Relaxed structures from a DFT study of H2O adsorbed on bare Ta(110)

They can include metastable forms and reference structures, such as a clean host or a free molecule. Learned potentials proposed many of the starting structures, and made any amorphous part.

A slab (H2OTa64), relaxed in r2SCAN+rVV10 with the first 32 atoms held:
67
Lattice="11.4097 0 0 -3.8032 10.7572 0 0 0 24" pbc="T T F"
Ta 0.951 1.345 5
Ta 3.803 1.345 5
Ta 6.656 1.345 5
Ta 9.508 1.345 5
Ta 0 4.034 5
Ta 2.852 4.034 5
Ta 5.705 4.034 5
Ta 8.557 4.034 5
Ta -0.951 6.723 5
Ta 1.902 6.723 5
Ta 4.754 6.723 5
Ta 7.606 6.723 5
Ta -1.902 9.412 5
Ta 0.951 9.412 5
Ta 3.803 9.412 5
Ta 6.656 9.412 5
Ta 0 0 7.329
Ta 2.852 0 7.329
Ta 5.705 0 7.329
Ta 8.557 0 7.329
Ta -0.951 2.689 7.329
Ta 1.902 2.689 7.329
Ta 4.754 2.689 7.329
Ta 7.606 2.689 7.329
Ta -1.902 5.379 7.329
Ta 0.951 5.379 7.329
Ta 3.803 5.379 7.329
Ta 6.656 5.379 7.329
Ta -2.852 8.068 7.329
Ta 0 8.068 7.329
Ta 2.852 8.068 7.329
Ta 5.705 8.068 7.329
Ta 0.95 1.345 9.649
Ta 6.658 1.347 9.643
Ta 9.507 1.344 9.643
Ta 0 4.036 9.643
Ta 2.85 4.032 9.644
Ta 8.557 4.034 9.649
Ta -0.952 6.72 9.643
Ta 0.958 9.407 9.647
Ta 6.657 9.415 9.644
Ta 3.808 1.339 9.652
Ta 5.7 4.04 9.652
Ta 1.906 6.729 9.661
Ta 4.748 6.728 9.653
Ta 7.599 6.726 9.652
Ta -1.895 9.41 9.652
Ta 3.8 9.407 9.661
Ta -0.001 0.003 11.891
Ta 2.835 0.013 11.892
Ta 5.702 0.006 11.864
Ta -0.952 2.69 11.878
Ta 1.898 2.689 11.891
Ta 4.754 2.689 11.889
Ta 7.61 2.688 11.893
Ta -1.899 5.376 11.893
Ta 0.954 5.392 11.868
Ta 3.802 5.367 11.868
Ta 6.676 5.364 11.89
Ta -2.852 8.068 11.889
Ta -0.007 8.068 11.864
Ta 5.715 8.073 11.868
Ta 4.742 10.75 11.868
Ta 2.851 8.069 12.101
O 2.864 8.062 14.353
H 2.054 7.671 14.713
H 2.954 8.957 14.711

A slab (H2OTa64), relaxed in r2SCAN+rVV10 with the first 32 atoms held:
67
Lattice="11.4097 0 0 -3.8032 10.7572 0 0 0 24" pbc="T T F"
Ta 0.951 1.345 5
Ta 3.803 1.345 5
Ta 6.656 1.345 5
Ta 9.508 1.345 5
Ta 0 4.034 5
Ta 2.852 4.034 5
Ta 5.705 4.034 5
Ta 8.557 4.034 5
Ta -0.951 6.723 5
Ta 1.902 6.723 5
Ta 4.754 6.723 5
Ta 7.606 6.723 5
Ta -1.902 9.412 5
Ta 0.951 9.412 5
Ta 3.803 9.412 5
Ta 6.656 9.412 5
Ta 0 0 7.329
Ta 2.852 0 7.329
Ta 5.705 0 7.329
Ta 8.557 0 7.329
Ta -0.951 2.689 7.329
Ta 1.902 2.689 7.329
Ta 4.754 2.689 7.329
Ta 7.606 2.689 7.329
Ta -1.902 5.379 7.329
Ta 0.951 5.379 7.329
Ta 3.803 5.379 7.329
Ta 6.656 5.379 7.329
Ta -2.852 8.068 7.329
Ta 0 8.068 7.329
Ta 2.852 8.068 7.329
Ta 5.705 8.068 7.329
Ta 9.507 1.342 9.644
Ta 3.796 1.35 9.647
Ta 5.706 4.037 9.643
Ta 1.904 6.725 9.644
Ta 4.754 6.722 9.643
Ta 7.607 6.723 9.649
Ta -1.904 9.41 9.643
Ta 3.804 9.412 9.649
Ta 6.657 9.414 9.643
Ta 6.649 1.347 9.652
Ta 0.954 1.351 9.661
Ta 0.006 4.03 9.653
Ta 2.848 4.029 9.661
Ta 8.564 4.031 9.652
Ta -0.946 6.718 9.652
Ta 0.946 9.418 9.652
Ta 0.012 0.008 11.868
Ta 4.76 2.689 11.864
Ta 7.606 2.69 11.889
Ta 10.448 2.685 11.868
Ta 0.952 5.391 11.868
Ta 3.8 5.366 11.867
Ta 6.653 5.382 11.893
Ta 9.488 5.393 11.89
Ta 0 8.068 11.889
Ta 2.856 8.068 11.891
Ta 5.706 8.067 11.878
Ta 8.554 8.069 11.893
Ta 1.919 10.745 11.892
Ta -0.949 10.751 11.864
Ta 4.755 10.754 11.891
Ta 1.903 2.688 12.101
O 1.892 2.703 14.352
H 1.812 1.809 14.716
H 2.699 3.104 14.708

A slab (H2OTa64), relaxed in r2SCAN+rVV10 with the first 32 atoms held:
67
Lattice="11.4097 0 0 -3.8032 10.7572 0 0 0 24" pbc="T T F"
Ta 0.951 1.345 5
Ta 3.803 1.345 5
Ta 6.656 1.345 5
Ta 9.508 1.345 5
Ta 0 4.034 5
Ta 2.852 4.034 5
Ta 5.705 4.034 5
Ta 8.557 4.034 5
Ta -0.951 6.723 5
Ta 1.902 6.723 5
Ta 4.754 6.723 5
Ta 7.606 6.723 5
Ta -1.902 9.412 5
Ta 0.951 9.412 5
Ta 3.803 9.412 5
Ta 6.656 9.412 5
Ta 0 0 7.329
Ta 2.852 0 7.329
Ta 5.705 0 7.329
Ta 8.557 0 7.329
Ta -0.951 2.689 7.329
Ta 1.902 2.689 7.329
Ta 4.754 2.689 7.329
Ta 7.606 2.689 7.329
Ta -1.902 5.379 7.329
Ta 0.951 5.379 7.329
Ta 3.803 5.379 7.329
Ta 6.656 5.379 7.329
Ta -2.852 8.068 7.329
Ta 0 8.068 7.329
Ta 2.852 8.068 7.329
Ta 5.705 8.068 7.329
Ta 3.803 1.342 9.643
Ta 6.646 1.349 9.644
Ta 9.485 1.359 9.647
Ta -0.019 4.041 9.648
Ta 2.848 4.027 9.638
Ta 5.696 4.036 9.65
Ta 8.539 4.045 9.648
Ta 1.913 6.715 9.641
Ta 4.763 6.719 9.648
Ta 7.605 6.729 9.645
Ta 3.813 9.413 9.638
Ta 6.654 9.419 9.639
Ta 0.942 1.351 9.68
Ta -0.955 6.726 9.654
Ta -1.899 9.412 9.658
Ta 0.96 9.407 9.651
Ta 8.516 0.026 11.879
Ta 11.371 0.015 11.932
Ta 1.895 2.718 11.945
Ta 4.73 2.653 11.892
Ta 7.558 2.728 11.9
Ta 10.353 2.755 11.902
Ta 3.801 5.342 11.876
Ta 0.939 5.369 11.858
Ta 6.638 5.407 11.886
Ta 9.463 5.408 11.898
Ta 0.066 8.021 11.884
Ta -2.835 8.11 11.929
Ta 2.901 8.066 11.877
Ta 5.721 8.086 11.875
Ta -0.873 10.681 11.883
Ta 1.924 10.739 11.887
H -2.415 9.813 12.969
O 0.428 1.75 13.23
H 0.407 1.755 14.194

A slab (H2OTa64), relaxed in rev-vdW-DF2 with the first 32 atoms held:
67
Lattice="11.4314 0 0 -3.8105 10.7776 0 0 0 24.0456" pbc="T T F"
Ta 0.953 1.348 5.009
Ta 3.81 1.348 5.009
Ta 6.669 1.348 5.009
Ta 9.526 1.348 5.009
Ta 0 4.042 5.009
Ta 2.857 4.042 5.009
Ta 5.716 4.042 5.009
Ta 8.573 4.042 5.009
Ta -0.953 6.736 5.009
Ta 1.906 6.736 5.009
Ta 4.763 6.736 5.009
Ta 7.621 6.736 5.009
Ta -1.906 9.43 5.009
Ta 0.953 9.43 5.009
Ta 3.81 9.43 5.009
Ta 6.669 9.43 5.009
Ta 0 0 7.343
Ta 2.857 0 7.343
Ta 5.716 0 7.343
Ta 8.573 0 7.343
Ta -0.953 2.694 7.343
Ta 1.906 2.694 7.343
Ta 4.763 2.694 7.343
Ta 7.621 2.694 7.343
Ta -1.906 5.389 7.343
Ta 0.953 5.389 7.343
Ta 3.81 5.389 7.343
Ta 6.669 5.389 7.343
Ta -2.857 8.083 7.343
Ta 0 8.083 7.343
Ta 2.857 8.083 7.343
Ta 5.716 8.083 7.343
Ta 0.956 1.347 9.667
Ta 3.811 1.346 9.667
Ta 6.668 1.348 9.668
Ta 9.523 1.347 9.667
Ta -0.007 4.038 9.655
Ta 2.867 4.038 9.669
Ta 5.711 4.043 9.668
Ta 8.567 4.037 9.662
Ta -0.951 6.736 9.663
Ta 1.907 6.741 9.685
Ta 4.762 6.731 9.684
Ta 7.619 6.737 9.663
Ta -1.898 9.435 9.663
Ta 0.958 9.429 9.669
Ta 3.801 9.434 9.669
Ta 6.675 9.434 9.656
Ta 2.841 0.013 11.903
Ta -0.954 2.697 11.904
Ta 1.917 2.702 11.904
Ta 4.758 2.707 11.907
Ta 7.638 2.682 11.903
Ta 0.879 5.381 11.867
Ta 6.66 5.383 11.906
Ta 9.514 5.382 11.901
Ta -2.845 8.09 11.901
Ta 0.008 8.088 11.907
Ta 5.789 8.091 11.868
Ta -3.809 10.775 11.904
Ta 1.911 10.764 11.907
Ta 4.751 10.77 11.904
Ta 3.829 5.349 11.955
Ta 2.839 8.123 11.956
O 3.335 6.733 13.894
H 2.546 6.548 14.454
H 4.125 6.917 14.453

A slab (H2OTa64), relaxed in vdW-DF2 with the first 32 atoms held:
67
Lattice="11.7143 0 0 -3.9048 11.0444 0 0 0 24.6408" pbc="T T F"
Ta 0.976 1.381 5.133
Ta 3.905 1.381 5.133
Ta 6.834 1.381 5.133
Ta 9.762 1.381 5.133
Ta 0 4.142 5.133
Ta 2.928 4.142 5.133
Ta 5.857 4.142 5.133
Ta 8.786 4.142 5.133
Ta -0.976 6.902 5.133
Ta 1.953 6.902 5.133
Ta 4.881 6.902 5.133
Ta 7.809 6.902 5.133
Ta -1.953 9.663 5.133
Ta 0.976 9.663 5.133
Ta 3.905 9.663 5.133
Ta 6.834 9.663 5.133
Ta 0 0 7.525
Ta 2.928 0 7.525
Ta 5.857 0 7.525
Ta 8.786 0 7.525
Ta -0.976 2.761 7.525
Ta 1.953 2.761 7.525
Ta 4.881 2.761 7.525
Ta 7.809 2.761 7.525
Ta -1.953 5.523 7.525
Ta 0.976 5.523 7.525
Ta 3.905 5.523 7.525
Ta 6.834 5.523 7.525
Ta -2.928 8.283 7.525
Ta 0 8.283 7.525
Ta 2.928 8.283 7.525
Ta 5.857 8.283 7.525
Ta 0.979 1.38 9.905
Ta 3.904 1.38 9.904
Ta 6.834 1.381 9.904
Ta 9.759 1.381 9.905
Ta -0.007 4.138 9.893
Ta 2.938 4.138 9.907
Ta 5.851 4.143 9.906
Ta 8.779 4.137 9.899
Ta -0.974 6.901 9.902
Ta 1.953 6.91 9.928
Ta 4.88 6.896 9.927
Ta 7.807 6.904 9.902
Ta -1.946 9.668 9.899
Ta 0.982 9.663 9.906
Ta 3.895 9.668 9.907
Ta 6.841 9.668 9.894
Ta 2.908 0.012 12.189
Ta 7.83 2.749 12.189
Ta -0.977 2.765 12.194
Ta 1.967 2.767 12.193
Ta 4.876 2.775 12.196
Ta 0.894 5.512 12.158
Ta 3.93 5.463 12.238
Ta 6.822 5.517 12.196
Ta 9.747 5.513 12.191
Ta -2.914 8.293 12.191
Ta 0.011 8.289 12.196
Ta 2.904 8.343 12.239
Ta 5.939 8.293 12.158
Ta -3.904 11.04 12.194
Ta 1.958 11.03 12.196
Ta 4.866 11.038 12.193
O 3.415 6.9 14.291
H 2.636 6.717 14.859
H 4.193 7.077 14.861

A slab (H2OTa64), relaxed in RPBE with the first 32 atoms held:
67
Lattice="11.5683 0 0 -3.8561 10.9067 0 0 0 24.3336" pbc="T T F"
Ta 0.964 1.364 5.069
Ta 3.856 1.364 5.069
Ta 6.748 1.364 5.069
Ta 9.64 1.364 5.069
Ta 0 4.09 5.069
Ta 2.892 4.09 5.069
Ta 5.784 4.09 5.069
Ta 8.676 4.09 5.069
Ta -0.964 6.816 5.069
Ta 1.928 6.816 5.069
Ta 4.82 6.816 5.069
Ta 7.712 6.816 5.069
Ta -1.928 9.543 5.069
Ta 0.964 9.543 5.069
Ta 3.856 9.543 5.069
Ta 6.748 9.543 5.069
Ta 0 0 7.431
Ta 2.892 0 7.431
Ta 5.784 0 7.431
Ta 8.676 0 7.431
Ta -0.964 2.726 7.431
Ta 1.928 2.726 7.431
Ta 4.82 2.726 7.431
Ta 7.712 2.726 7.431
Ta -1.928 5.454 7.431
Ta 0.964 5.454 7.431
Ta 3.856 5.454 7.431
Ta 6.748 5.454 7.431
Ta -2.892 8.18 7.431
Ta 0 8.18 7.431
Ta 2.892 8.18 7.431
Ta 5.784 8.18 7.431
Ta 0.967 1.363 9.783
Ta 3.856 1.364 9.783
Ta 6.748 1.363 9.783
Ta 9.637 1.364 9.783
Ta -0.007 4.086 9.77
Ta 2.901 4.088 9.786
Ta 5.778 4.091 9.783
Ta 8.669 4.085 9.777
Ta -0.962 6.815 9.78
Ta 1.929 6.823 9.803
Ta 4.819 6.81 9.803
Ta 7.71 6.819 9.78
Ta -1.921 9.548 9.777
Ta 0.97 9.543 9.783
Ta 3.847 9.546 9.786
Ta 6.755 9.548 9.77
Ta 2.873 0.013 12.035
Ta -0.964 2.732 12.039
Ta 1.941 2.732 12.039
Ta 4.812 2.745 12.042
Ta 7.73 2.714 12.035
Ta 0.884 5.444 12
Ta 6.74 5.446 12.04
Ta 9.626 5.445 12.037
Ta -2.878 8.188 12.037
Ta 0.008 8.188 12.04
Ta 5.864 8.19 12
Ta 1.935 10.889 12.042
Ta 4.807 10.902 12.039
Ta 7.712 10.902 12.039
Ta 3.876 5.41 12.091
Ta 2.872 8.224 12.091
O 3.374 6.817 14.138
H 2.594 6.638 14.702
H 4.152 6.997 14.703

A slab (H2OTa64), relaxed in rev-vdW-DF2 with the first 32 atoms held:
67
Lattice="11.4314 0 0 -3.8105 10.7776 0 0 0 24.0456" pbc="T T F"
Ta 0.953 1.348 5.009
Ta 3.81 1.348 5.009
Ta 6.669 1.348 5.009
Ta 9.526 1.348 5.009
Ta 0 4.042 5.009
Ta 2.857 4.042 5.009
Ta 5.716 4.042 5.009
Ta 8.573 4.042 5.009
Ta -0.953 6.736 5.009
Ta 1.906 6.736 5.009
Ta 4.763 6.736 5.009
Ta 7.621 6.736 5.009
Ta -1.906 9.43 5.009
Ta 0.953 9.43 5.009
Ta 3.81 9.43 5.009
Ta 6.669 9.43 5.009
Ta 0 0 7.343
Ta 2.857 0 7.343
Ta 5.716 0 7.343
Ta 8.573 0 7.343
Ta -0.953 2.694 7.343
Ta 1.906 2.694 7.343
Ta 4.763 2.694 7.343
Ta 7.621 2.694 7.343
Ta -1.906 5.389 7.343
Ta 0.953 5.389 7.343
Ta 3.81 5.389 7.343
Ta 6.669 5.389 7.343
Ta -2.857 8.083 7.343
Ta 0 8.083 7.343
Ta 2.857 8.083 7.343
Ta 5.716 8.083 7.343
Ta 3.81 1.344 9.664
Ta 0.945 1.352 9.703
Ta 6.66 1.351 9.662
Ta 9.506 1.361 9.668
Ta -0.017 4.048 9.668
Ta 2.856 4.034 9.655
Ta 5.709 4.043 9.666
Ta 8.557 4.052 9.665
Ta -0.956 6.738 9.673
Ta 1.916 6.727 9.659
Ta 4.772 6.732 9.666
Ta 7.621 6.74 9.661
Ta -1.902 9.429 9.68
Ta 0.961 9.425 9.671
Ta 3.821 9.43 9.658
Ta 6.669 9.436 9.658
Ta 8.541 0.025 11.899
Ta 4.741 2.66 11.909
Ta 7.577 2.73 11.916
Ta 10.377 2.758 11.922
Ta 0.944 5.374 11.881
Ta 3.808 5.351 11.893
Ta 6.655 5.417 11.903
Ta 9.486 5.414 11.914
Ta 0.064 8.037 11.903
Ta -2.836 8.117 11.947
Ta 2.904 8.078 11.895
Ta 5.734 8.103 11.893
Ta -0.875 10.703 11.908
Ta 1.931 10.759 11.905
Ta 11.399 0.009 11.955
Ta 1.908 2.717 11.964
H -2.419 9.827 12.999
O 0.423 1.756 13.263
H 0.411 1.758 14.238

A slab (H2OTa64), relaxed in vdW-DF2 with the first 32 atoms held:
67
Lattice="11.7143 0 0 -3.9048 11.0444 0 0 0 24.6408" pbc="T T F"
Ta 0.976 1.381 5.133
Ta 3.905 1.381 5.133
Ta 6.834 1.381 5.133
Ta 9.762 1.381 5.133
Ta 0 4.142 5.133
Ta 2.928 4.142 5.133
Ta 5.857 4.142 5.133
Ta 8.786 4.142 5.133
Ta -0.976 6.902 5.133
Ta 1.953 6.902 5.133
Ta 4.881 6.902 5.133
Ta 7.809 6.902 5.133
Ta -1.953 9.663 5.133
Ta 0.976 9.663 5.133
Ta 3.905 9.663 5.133
Ta 6.834 9.663 5.133
Ta 0 0 7.525
Ta 2.928 0 7.525
Ta 5.857 0 7.525
Ta 8.786 0 7.525
Ta -0.976 2.761 7.525
Ta 1.953 2.761 7.525
Ta 4.881 2.761 7.525
Ta 7.809 2.761 7.525
Ta -1.953 5.523 7.525
Ta 0.976 5.523 7.525
Ta 3.905 5.523 7.525
Ta 6.834 5.523 7.525
Ta -2.928 8.283 7.525
Ta 0 8.283 7.525
Ta 2.928 8.283 7.525
Ta 5.857 8.283 7.525
Ta 0.967 1.386 9.941
Ta 3.904 1.377 9.903
Ta 6.823 1.384 9.9
Ta 9.74 1.395 9.908
Ta -0.018 4.147 9.907
Ta 2.927 4.134 9.893
Ta 5.849 4.143 9.906
Ta 8.769 4.153 9.906
Ta -0.98 6.905 9.91
Ta 1.963 6.894 9.897
Ta 4.89 6.898 9.907
Ta 7.81 6.909 9.901
Ta -1.95 9.664 9.915
Ta 0.985 9.66 9.908
Ta 3.915 9.664 9.895
Ta 6.833 9.67 9.894
Ta 8.751 0.027 12.187
Ta 11.672 0.006 12.239
Ta 4.851 2.721 12.198
Ta 7.759 2.8 12.205
Ta 10.611 2.838 12.208
Ta 0.966 5.509 12.168
Ta 3.899 5.477 12.183
Ta 6.818 5.557 12.189
Ta 9.719 5.554 12.203
Ta 0.071 8.235 12.189
Ta -2.906 8.329 12.238
Ta 2.98 8.278 12.183
Ta 5.879 8.309 12.181
Ta -0.892 10.962 12.195
Ta 1.975 11.022 12.194
Ta 1.964 2.792 12.254
H -2.497 10.09 13.283
O 0.421 1.815 13.574
H 0.401 1.821 14.544

A slab (H2OTa64), relaxed in RPBE with the first 32 atoms held:
67
Lattice="11.5683 0 0 -3.8561 10.9067 0 0 0 24.3336" pbc="T T F"
Ta 0.964 1.364 5.069
Ta 3.856 1.364 5.069
Ta 6.748 1.364 5.069
Ta 9.64 1.364 5.069
Ta 0 4.09 5.069
Ta 2.892 4.09 5.069
Ta 5.784 4.09 5.069
Ta 8.676 4.09 5.069
Ta -0.964 6.816 5.069
Ta 1.928 6.816 5.069
Ta 4.82 6.816 5.069
Ta 7.712 6.816 5.069
Ta -1.928 9.543 5.069
Ta 0.964 9.543 5.069
Ta 3.856 9.543 5.069
Ta 6.748 9.543 5.069
Ta 0 0 7.431
Ta 2.892 0 7.431
Ta 5.784 0 7.431
Ta 8.676 0 7.431
Ta -0.964 2.726 7.431
Ta 1.928 2.726 7.431
Ta 4.82 2.726 7.431
Ta 7.712 2.726 7.431
Ta -1.928 5.454 7.431
Ta 0.964 5.454 7.431
Ta 3.856 5.454 7.431
Ta 6.748 5.454 7.431
Ta -2.892 8.18 7.431
Ta 0 8.18 7.431
Ta 2.892 8.18 7.431
Ta 5.784 8.18 7.431
Ta 0.956 1.368 9.818
Ta 3.855 1.359 9.779
Ta 6.739 1.367 9.78
Ta 9.619 1.376 9.782
Ta -0.017 4.096 9.781
Ta 2.888 4.082 9.772
Ta 5.776 4.091 9.784
Ta 8.66 4.1 9.782
Ta -0.967 6.819 9.788
Ta 1.938 6.809 9.775
Ta 4.828 6.813 9.785
Ta 7.712 6.823 9.779
Ta -1.924 9.543 9.79
Ta 0.972 9.539 9.785
Ta 3.866 9.544 9.773
Ta 6.749 9.551 9.774
Ta 8.639 0.025 12.03
Ta 4.794 2.691 12.042
Ta 7.67 2.765 12.05
Ta 0.952 5.443 12.013
Ta 3.849 5.412 12.03
Ta 6.733 5.484 12.036
Ta 9.6 5.476 12.047
Ta 0.064 8.135 12.036
Ta 2.94 8.179 12.029
Ta 5.804 8.205 12.028
Ta -0.888 10.826 12.037
Ta 1.948 10.888 12.04
Ta 11.536 0.008 12.09
Ta 1.927 2.756 12.102
Ta 10.5 2.789 12.055
Ta -2.869 8.223 12.08
H -2.457 9.947 13.13
O 0.424 1.787 13.421
H 0.398 1.8 14.391
